Relaxed structures: P6422 TaSi2(10-10) on Pnnm RuSb2(010)

3 cells of TaSi2(10-10) on 5 of RuSb2(010), with [0001] along [101]; the film is strained by +4.6% and −2.7% in the plane and −0.3% along its normal. The learned potential PET-MAD placed the film on the substrate, for up to three pairs of terminations. DFT then relaxed up to 6 Å on each side of the interface, with the rest of the substrate held and the rest of the film rigid, and the same atoms of each slab alone.

The interface (35 Ru, 70 Sb, 54 Si and 27 Ta atoms), relaxed in r2SCAN+rVV10:
186
Lattice="3.2012 5.9599 0 -12.8049 5.9599 0 0 0 48" pbc="T T F"
Sb -8.004 4.1 6.731
Sb -4.803 4.1 6.731
Sb -1.602 4.1 6.731
Sb 1.599 4.1 6.731
Sb -8.004 10.06 6.731
Ru -9.602 5.875 7.87
Ru -6.401 5.875 7.87
Ru -3.2 5.875 7.87
Ru 0.001 5.875 7.87
Ru -9.602 11.835 7.87
Sb -1.598 1.877 8.646
Sb -11.202 7.837 8.646
Sb -8 7.837 8.646
Sb -4.799 7.837 8.646
Sb -1.598 7.837 8.646
Sb -9.605 4.862 10.174
Sb -6.404 4.862 10.174
Sb -3.203 4.862 10.174
Sb -0.002 4.862 10.174
Sb -9.605 10.822 10.174
Ru -4.805 2.969 11.088
Ru -1.604 2.969 11.088
Ru -11.207 8.929 11.088
Ru -8.006 8.929 11.088
Ru -4.805 8.929 11.088
Sb 0 1.085 12.04
Sb -9.604 7.045 12.04
Sb -6.402 7.045 12.04
Sb -3.201 7.045 12.04
Sb 0 7.045 12.04
Sb -8.003 4.065 13.492
Sb -4.802 4.065 13.492
Sb -1.601 4.065 13.492
Sb 1.601 4.065 13.492
Sb -8.003 10.025 13.492
Ru 0 0 14.44
Ru -9.604 5.96 14.44
Ru -6.402 5.96 14.44
Ru -3.201 5.96 14.44
Ru 0 5.96 14.44
Sb -1.601 1.895 15.388
Sb -11.204 7.855 15.388
Sb -8.003 7.855 15.388
Sb -4.802 7.855 15.388
Sb -1.601 7.855 15.388
Sb -9.604 4.875 16.841
Sb -6.402 4.875 16.841
Sb -3.201 4.875 16.841
Sb 0 4.875 16.841
Sb -9.604 10.835 16.841
Ru -4.802 2.98 17.789
Ru -1.601 2.98 17.789
Ru 1.601 2.98 17.789
Ru -8.003 8.94 17.789
Ru -4.802 8.94 17.789
Sb 0 1.085 18.736
Sb -9.604 7.045 18.736
Sb -6.402 7.045 18.736
Sb -3.201 7.045 18.736
Sb 0 7.045 18.736
Sb -8.003 4.065 20.189
Sb -4.802 4.065 20.189
Sb -1.601 4.065 20.189
Sb 1.601 4.065 20.189
Sb -8.003 10.025 20.189
Ru 0 0 21.137
Ru -9.604 5.96 21.137
Ru -6.402 5.96 21.137
Ru -3.201 5.96 21.137
Ru 0 5.96 21.137
Sb -1.601 1.895 22.085
Sb -11.204 7.855 22.085
Sb -8.003 7.855 22.085
Sb -4.802 7.855 22.085
Sb -1.601 7.855 22.085
Sb -9.604 4.875 23.537
Sb -6.402 4.875 23.537
Sb -3.201 4.875 23.537
Sb 0 4.875 23.537
Sb -9.604 10.835 23.537
Ru -11.169 8.949 24.437
Ru -1.587 3.044 24.474
Ru -7.989 8.937 24.461
Ru -4.816 8.934 24.519
Ru -4.87 2.925 24.582
Sb 0.018 1.132 25.343
Sb -9.583 7.049 25.368
Sb 0.049 7.08 25.442
Sb -6.425 7.046 25.513
Sb -3.289 6.968 25.512
Sb 1.722 4.124 26.739
Sb -1.51 4.467 26.775
Sb -8.009 10.098 26.769
Sb -7.996 4.152 26.89
Sb -5.013 3.911 27.086
Ru -12.698 6.05 27.684
Ru -9.663 5.931 27.794
Ru 0.454 5.95 27.886
Ru -3.485 5.683 28.005
Ru -6.594 6.094 28.143
Sb -1.728 2.241 28.295
Sb -11.204 7.922 28.469
Sb -4.738 7.843 28.621
Sb -8.23 7.991 28.714
Sb -1.535 7.105 28.976
Ta -4.809 3.706 30.063
Ta -8.957 5.322 30.217
Ta -0.537 1.073 30.319
Si 0.698 5.28 30.26
Si -2.73 5.055 30.47
Si -6.708 6.533 30.608
Si -7.761 9.787 30.715
Si -3.583 8.075 30.905
Si -11.305 8.691 30.904
Si -2.63 2.522 31.142
Si -11.089 6.241 31.43
Si -6.913 4.374 31.535
Ta -1.541 6.817 32.047
Ta -8.95 7.791 32.039
Ta -0.508 3.825 32.098
Ta -10.058 10.73 32.086
Ta -4.689 5.872 32.163
Ta -5.792 8.743 32.157
Si -4.697 3.353 32.861
Si -8.996 5.313 32.948
Si -0.507 1.318 32.964
Si 0.627 5.799 33.427
Si -2.631 4.858 33.477
Si -6.927 6.834 33.516
Si -11.225 8.81 33.52
Si -7.86 9.747 33.507
Si -3.558 7.786 33.551
Ta -2.606 2.342 34.191
Ta -6.858 4.332 34.235
Ta -11.14 6.299 34.197
Si -0.444 3.829 34.781
Si -4.691 5.799 34.81
Si -1.538 6.808 34.788
Si -8.976 7.786 34.785
Si -5.811 8.798 34.817
Si -10.114 10.796 34.786
Si -0.473 1.346 35.522
Si -4.723 3.33 35.517
Si -9.004 5.313 35.533
Ta -2.604 4.837 36.222
Ta 0.613 5.795 36.225
Ta -6.872 6.823 36.222
Ta -3.655 7.782 36.225
Ta -11.141 8.81 36.222
Ta -7.924 9.768 36.225
Si -2.595 2.337 36.992
Si -6.863 4.324 36.992
Si -11.132 6.31 36.992
Si -0.53 3.833 37.59
Si -4.798 5.82 37.59
Si -1.463 6.798 37.591
Si -9.067 7.806 37.59
Si -5.732 8.785 37.591
Si -10 10.772 37.591
Ta -0.462 1.343 38.261
Ta -4.73 3.329 38.261
Ta -8.999 5.316 38.261
Si -2.537 4.836 38.85
Si 0.547 5.794 38.85
Si -6.806 6.822 38.85
Si -3.721 7.78 38.85
Si -11.074 8.809 38.85
Si -7.989 9.767 38.85
Si -2.595 2.335 39.644
Si -6.863 4.322 39.644
Si -11.131 6.308 39.644
Ta -0.435 3.793 40.286
Ta -4.704 5.78 40.286
Ta -1.558 6.834 40.287
Ta -8.972 7.766 40.286
Ta -5.826 8.82 40.287
Ta -10.095 10.807 40.287
Si -0.459 1.338 41.018
Si -4.728 3.325 41.018
Si -8.996 5.312 41.018
Si -2.574 4.587 41.37
Si 0.581 6.044 41.367
Si -6.842 6.573 41.37
Si -3.687 8.03 41.367
Si -11.11 8.56 41.37
Si -7.956 10.017 41.367

The strained slab of P6422 TaSi2(10-10) alone (54 Si and 27 Ta atoms), relaxed in r2SCAN+rVV10:
81
Lattice="3.2012 5.9599 0 -12.8049 5.9599 0 0 0 24" pbc="T T F"
Ta -0.455 1.301 6.475
Ta -4.723 3.29 6.476
Ta -8.992 5.276 6.475
Si -2.734 4.793 6.787
Si 0.754 5.763 6.783
Si -7.003 6.78 6.787
Si -3.514 7.751 6.784
Si -11.271 8.765 6.788
Si -7.782 9.736 6.783
Si -2.586 2.302 7.516
Si -6.855 4.288 7.516
Si -11.123 6.275 7.516
Ta -0.489 3.815 8.195
Ta -4.757 5.801 8.195
Ta -1.488 6.752 8.196
Ta -9.025 7.788 8.195
Ta -5.756 8.738 8.195
Ta -10.025 10.725 8.195
Si -0.454 1.309 9.073
Si -4.723 3.296 9.073
Si -8.991 5.282 9.073
Si -2.674 4.808 9.579
Si 0.698 5.756 9.58
Si -6.942 6.795 9.579
Si -3.57 7.742 9.58
Si -11.211 8.782 9.579
Si -7.839 9.729 9.58
Ta -2.588 2.302 10.328
Ta -6.857 4.289 10.328
Ta -11.125 6.275 10.328
Si -0.428 3.791 10.899
Si -4.697 5.778 10.899
Si -1.547 6.773 10.9
Si -8.965 7.765 10.899
Si -5.815 8.76 10.9
Si -10.084 10.747 10.9
Si -0.455 1.308 11.653
Si -4.723 3.295 11.653
Si -8.991 5.281 11.652
Ta -2.597 4.802 12.332
Ta 0.62 5.761 12.335
Ta -6.865 6.789 12.332
Ta -3.648 7.747 12.335
Ta -11.133 8.775 12.332
Ta -7.916 9.734 12.335
Si -2.588 2.303 13.102
Si -6.856 4.289 13.102
Si -11.124 6.276 13.102
Si -0.523 3.798 13.7
Si -4.791 5.785 13.7
Si -1.456 6.764 13.701
Si -9.059 7.772 13.7
Si -5.724 8.75 13.701
Si -9.993 10.737 13.701
Ta -0.455 1.308 14.371
Ta -4.723 3.295 14.371
Ta -8.991 5.282 14.371
Si -2.53 4.801 14.96
Si 0.554 5.759 14.96
Si -6.798 6.788 14.96
Si -3.714 7.746 14.96
Si -11.067 8.774 14.96
Si -7.982 9.732 14.96
Si -2.587 2.3 15.753
Si -6.855 4.287 15.753
Si -11.124 6.274 15.753
Ta -0.428 3.758 16.396
Ta -4.696 5.745 16.396
Ta -1.55 6.799 16.397
Ta -8.964 7.732 16.396
Ta -5.819 8.786 16.397
Ta -10.087 10.772 16.397
Si -0.452 1.304 17.127
Si -4.72 3.291 17.127
Si -8.989 5.277 17.127
Si -2.566 4.552 17.48
Si 0.588 6.009 17.477
Si -6.835 6.539 17.48
Si -3.68 7.996 17.477
Si -11.103 8.525 17.48
Si -7.948 9.982 17.477

The interface (35 Ru, 70 Sb, 54 Si and 27 Ta atoms), relaxed in r2SCAN+rVV10:
186
Lattice="3.2012 5.9599 0 -12.8049 5.9599 0 0 0 48" pbc="T T F"
Sb -8.004 4.1 6.652
Sb -4.803 4.1 6.652
Sb -1.602 4.1 6.652
Sb 1.599 4.1 6.652
Sb -8.004 10.06 6.652
Ru -9.602 5.875 7.79
Ru -6.401 5.875 7.79
Ru -3.2 5.875 7.79
Ru 0.001 5.875 7.79
Ru -9.602 11.835 7.79
Sb -1.598 1.877 8.567
Sb -11.202 7.837 8.567
Sb -8 7.837 8.567
Sb -4.799 7.837 8.567
Sb -1.598 7.837 8.567
Sb -9.605 4.862 10.094
Sb -6.404 4.862 10.094
Sb -3.203 4.862 10.094
Sb -0.002 4.862 10.094
Sb -9.605 10.822 10.094
Ru -4.805 2.969 11.009
Ru -1.604 2.969 11.009
Ru -11.207 8.929 11.009
Ru -8.006 8.929 11.009
Ru -4.805 8.929 11.009
Sb 0 1.085 11.961
Sb -9.604 7.045 11.961
Sb -6.402 7.045 11.961
Sb -3.201 7.045 11.961
Sb 0 7.045 11.961
Sb -8.003 4.065 13.413
Sb -4.802 4.065 13.413
Sb -1.601 4.065 13.413
Sb 1.601 4.065 13.413
Sb -8.003 10.025 13.413
Ru 0 0 14.361
Ru -9.604 5.96 14.361
Ru -6.402 5.96 14.361
Ru -3.201 5.96 14.361
Ru 0 5.96 14.361
Sb -1.601 1.895 15.309
Sb -11.204 7.855 15.309
Sb -8.003 7.855 15.309
Sb -4.802 7.855 15.309
Sb -1.601 7.855 15.309
Sb -9.604 4.875 16.761
Sb -6.402 4.875 16.761
Sb -3.201 4.875 16.761
Sb 0 4.875 16.761
Sb -9.604 10.835 16.761
Ru -4.802 2.98 17.709
Ru -1.601 2.98 17.709
Ru 1.601 2.98 17.709
Ru -8.003 8.94 17.709
Ru -4.802 8.94 17.709
Sb 0 1.085 18.657
Sb -9.604 7.045 18.657
Sb -6.402 7.045 18.657
Sb -3.201 7.045 18.657
Sb 0 7.045 18.657
Sb -8.003 4.065 20.109
Sb -4.802 4.065 20.109
Sb -1.601 4.065 20.109
Sb 1.601 4.065 20.109
Sb -8.003 10.025 20.109
Ru 0 0 21.058
Ru -9.604 5.96 21.058
Ru -6.402 5.96 21.058
Ru -3.201 5.96 21.058
Ru 0 5.96 21.058
Sb -1.601 1.895 22.005
Sb -11.204 7.855 22.005
Sb -8.003 7.855 22.005
Sb -4.802 7.855 22.005
Sb -1.601 7.855 22.005
Sb -9.604 4.875 23.458
Sb -6.402 4.875 23.458
Sb -3.201 4.875 23.458
Sb 0 4.875 23.458
Sb -9.604 10.835 23.458
Ru 1.559 2.939 24.416
Ru -4.805 2.994 24.422
Ru -1.634 2.985 24.358
Ru -7.963 8.987 24.43
Ru -4.775 8.964 24.471
Sb -0.056 1.04 25.329
Sb -0.031 7.033 25.307
Sb -9.56 7.078 25.358
Sb -6.374 7.082 25.407
Sb -3.197 7.055 25.382
Sb -1.638 4.132 26.65
Sb -4.776 4.223 26.749
Sb -8.002 10.286 26.743
Sb 1.479 3.97 26.784
Sb -7.891 4.217 26.85
Ru 2.895 5.79 27.747
Ru -0.127 5.948 27.758
Ru -9.415 6.061 27.847
Ru -3.099 5.972 27.902
Ru -6.225 6.071 27.961
Sb -1.637 1.904 28.316
Sb -1.515 7.997 28.539
Sb -11.385 7.689 28.573
Sb -7.812 8.069 28.623
Sb -4.624 7.996 28.751
Si -1.452 5.325 29.605
Si -10.079 4.787 29.663
Si -10.06 10.558 29.925
Si -5.046 5.422 30.031
Si -0.94 3.105 30.431
Si -9.425 6.992 30.402
Si -4.983 3.095 30.864
Si -5.38 9.675 31.042
Si -0.582 0.774 31.068
Ta -11.34 8.419 31.419
Ta -8.119 9.29 31.402
Ta 0.45 5.278 31.466
Ta -7.158 6.274 31.457
Ta -3.85 7.379 31.498
Ta -2.851 4.471 31.559
Si -2.729 1.881 32.169
Si -11.275 5.842 32.208
Si -6.881 3.962 32.508
Si -1.613 6.369 32.816
Si -10.151 10.316 32.833
Si -4.956 5.46 32.913
Si -9.246 7.339 32.913
Si -6.014 8.176 32.851
Si -0.714 3.443 32.951
Ta -4.874 2.883 33.6
Ta -9.178 4.822 33.61
Ta -0.636 0.895 33.661
Si -2.738 4.386 34.205
Si 0.405 5.387 34.184
Si -7.05 6.319 34.226
Si -3.852 7.39 34.209
Si -11.281 8.341 34.189
Si -8.136 9.348 34.189
Si -2.765 1.895 34.895
Si -11.297 5.858 34.884
Si -7.039 3.849 34.957
Ta -0.643 3.4 35.61
Ta -4.911 5.387 35.61
Ta -1.694 6.345 35.613
Ta -9.179 7.373 35.61
Ta -5.962 8.332 35.613
Ta -10.231 10.319 35.613
Si -0.634 0.901 36.387
Si -4.902 2.888 36.387
Si -9.17 4.874 36.387
Si -2.837 4.408 37.006
Si 0.498 5.336 37.004
Si -7.105 6.395 37.006
Si -3.771 7.323 37.004
Si -11.374 8.381 37.006
Si -8.039 9.31 37.004
Ta -2.769 1.893 37.646
Ta -7.038 3.879 37.646
Ta -11.306 5.866 37.646
Si -0.62 3.376 38.322
Si -4.889 5.363 38.322
Si -1.717 6.366 38.316
Si -9.157 7.349 38.322
Si -5.985 8.352 38.316
Si -10.253 10.339 38.316
Si -0.631 0.899 38.916
Si -4.9 2.886 38.916
Si -9.168 4.872 38.916
Ta -2.789 4.379 39.695
Ta 0.453 5.371 39.69
Ta -7.058 6.366 39.695
Ta -3.816 7.357 39.69
Ta -11.326 8.353 39.695
Ta -8.084 9.344 39.69
Si -2.781 1.889 40.507
Si -7.049 3.876 40.507
Si -11.317 5.863 40.507
Si -0.544 3.412 41.112
Si -4.812 5.399 41.112
Si -1.781 6.355 41.1
Si -9.081 7.386 41.112
Si -6.049 8.342 41.1
Si -10.317 10.329 41.1
Ta -0.643 0.911 41.486
Ta -4.911 2.898 41.486
Ta -9.18 4.885 41.486

The strained slab of P6422 TaSi2(10-10) alone (54 Si and 27 Ta atoms), relaxed in r2SCAN+rVV10:
81
Lattice="3.2012 5.9599 0 -12.8049 5.9599 0 0 0 25.6" pbc="T T F"
Si -0.877 3.272 7.179
Si -5.146 5.258 7.179
Si -1.464 6.485 7.178
Si -9.414 7.245 7.179
Si -5.732 8.472 7.178
Si -10.001 10.458 7.178
Si -0.637 0.904 7.759
Si -4.906 2.891 7.759
Si -9.174 4.878 7.759
Ta -2.841 4.429 8.364
Ta 0.499 5.327 8.364
Ta -7.109 6.416 8.364
Ta -3.769 7.313 8.364
Ta -11.378 8.402 8.364
Ta -8.037 9.3 8.364
Si -2.771 1.898 9.094
Si -7.039 3.884 9.094
Si -11.307 5.871 9.094
Si -0.726 3.415 9.743
Si -4.995 5.401 9.743
Si -1.615 6.34 9.743
Si -9.263 7.388 9.743
Si -5.884 8.326 9.743
Si -10.152 10.313 9.743
Ta -0.637 0.903 10.495
Ta -4.905 2.89 10.495
Ta -9.173 4.877 10.495
Si -2.755 4.368 11.05
Si -7.024 6.355 11.05
Si -11.292 8.341 11.05
Si 0.417 5.384 11.05
Si -3.852 7.371 11.05
Si -8.12 9.357 11.05
Si -2.771 1.896 11.76
Si -7.039 3.883 11.76
Si -11.308 5.87 11.76
Ta -0.643 3.403 12.474
Ta -4.912 5.389 12.474
Ta -1.695 6.348 12.478
Ta -9.18 7.376 12.474
Ta -5.963 8.335 12.478
Ta -10.231 10.321 12.478
Si -0.634 0.904 13.251
Si -4.902 2.89 13.251
Si -9.171 4.877 13.251
Si -2.838 4.411 13.87
Si 0.497 5.339 13.869
Si -7.106 6.397 13.87
Si -3.771 7.326 13.869
Si -11.374 8.384 13.87
Si -8.039 9.312 13.869
Ta -2.77 1.895 14.51
Ta -7.038 3.882 14.51
Ta -11.307 5.869 14.51
Si -0.621 3.379 15.187
Si -4.889 5.365 15.187
Si -1.717 6.368 15.18
Si -9.157 7.352 15.187
Si -5.985 8.355 15.18
Si -10.254 10.341 15.18
Si -0.632 0.901 15.78
Si -4.9 2.888 15.78
Si -9.168 4.875 15.78
Ta -2.79 4.382 16.559
Ta 0.452 5.373 16.555
Ta -7.058 6.369 16.559
Ta -3.816 7.36 16.555
Ta -11.327 8.355 16.559
Ta -8.085 9.347 16.555
Si -2.781 1.892 17.372
Si -7.05 3.879 17.372
Si -11.318 5.865 17.372
Si -0.544 3.415 17.977
Si -4.813 5.402 17.977
Si -1.781 6.358 17.964
Si -9.081 7.388 17.977
Si -6.049 8.345 17.964
Si -10.318 10.331 17.964
Ta -0.644 0.914 18.351
Ta -4.912 2.901 18.351
Ta -9.18 4.887 18.351
